Relaxed structures from a DFT study of an ordered alloy with Ge on 1 of 16 Si sites in Si (Fd-3m); neutral Si15Ge cell of symmetry F-43m, in shear on (111) along [11-2]

They can include metastable forms, forms that only their symmetry keeps from distorting, and reference structures, such as a clean host or a free molecule. Many lattices were held, and may come from another functional.

The crystal with its guest (Si15Ge), relaxed in RPBE with its shear strain held at 24.5% and its other strains free:
{"group": "Cm", "cell": {"a": 12.775, "b": 7.981, "c": 8.649, "beta": 132.04}, "sites": [["Ge", "2a", 0.4946, 0.5, 0.994], ["Si", "2a", 0.3768, 0.5, 0.6226], ["Si", "2a", 0.3769, 0.5, 0.1319], ["Si", "2a", 0.3796, 0, 0.6295], ["Si", "2a", 0.3796, 0, 0.1305], ["Si", "2a", 0.4957, 0, 0.9953], ["Si", "2a", 0.4959, 0, 0.4955], ["Si", "2a", 0.4963, 0.5, 0.4958], ["Si", "4b", 0.1295, 0.2503, 0.6299], ["Si", "4b", 0.1314, 0.2535, 0.1318], ["Si", "4b", 0.2457, 0.2495, 0.4955], ["Si", "4b", 0.2458, 0.2495, 0.9953]]}

The crystal with its guest (Si15Ge), relaxed in RPBE with its shear strain held at 28% and its other strains free:
{"group": "Cm", "cell": {"a": 12.707, "b": 8.008, "c": 8.764, "beta": 133.23}, "sites": [["Ge", "2a", 0.4934, 0.5, 0.993], ["Si", "2a", 0.3776, 0.5, 0.6228], ["Si", "2a", 0.3777, 0.5, 0.1331], ["Si", "2a", 0.3807, 0, 0.6304], ["Si", "2a", 0.3807, 0, 0.1316], ["Si", "2a", 0.4947, 0, 0.9944], ["Si", "2a", 0.4949, 0, 0.4947], ["Si", "2a", 0.4954, 0.5, 0.4952], ["Si", "4b", 0.1305, 0.2504, 0.6308], ["Si", "4b", 0.1325, 0.2536, 0.1328], ["Si", "4b", 0.2447, 0.2494, 0.4947], ["Si", "4b", 0.2447, 0.2494, 0.9942]]}

The crystal with its guest (Si15Ge), relaxed in RPBE with its shear strain held at 35% and its other strains free:
{"group": "Cm", "cell": {"a": 12.542, "b": 8.077, "c": 8.783, "beta": 134.29}, "sites": [["Ge", "2a", 0.0002, 0, 0.0091], ["Si", "2a", 0.0001, 0.5, 0.0077], ["Si", "2a", 0.0002, 0.5, 0.5064], ["Si", "2a", 0.0002, 0, 0.5075], ["Si", "2a", 0.244, 0.5, 0.8646], ["Si", "2a", 0.2495, 0, 0.8666], ["Si", "2a", 0.2503, 0.5, 0.3674], ["Si", "2a", 0.2558, 0, 0.3763], ["Si", "4b", 0.2497, 0.2507, 0.5071], ["Si", "4b", 0.2506, 0.2493, 0.008], ["Si", "4b", 0.4998, 0.2505, 0.3672], ["Si", "4b", 0.4999, 0.2461, 0.865]]}

The crystal with its guest (Si15Ge), relaxed in RPBE with its shear strain held at 31.5% and its other strains free:
{"group": "Cm", "cell": {"a": 12.642, "b": 8.044, "c": 8.873, "beta": 134.47}, "sites": [["Ge", "2a", 0.4923, 0.5, 0.9922], ["Si", "2a", 0.3783, 0.5, 0.134], ["Si", "2a", 0.3786, 0.5, 0.623], ["Si", "2a", 0.3815, 0, 0.6309], ["Si", "2a", 0.382, 0, 0.1327], ["Si", "2a", 0.4936, 0, 0.9934], ["Si", "2a", 0.494, 0, 0.494], ["Si", "2a", 0.4948, 0.5, 0.4947], ["Si", "4b", 0.1315, 0.2505, 0.6316], ["Si", "4b", 0.1335, 0.2537, 0.1336], ["Si", "4b", 0.2437, 0.2494, 0.494], ["Si", "4b", 0.2438, 0.2493, 0.9933]]}
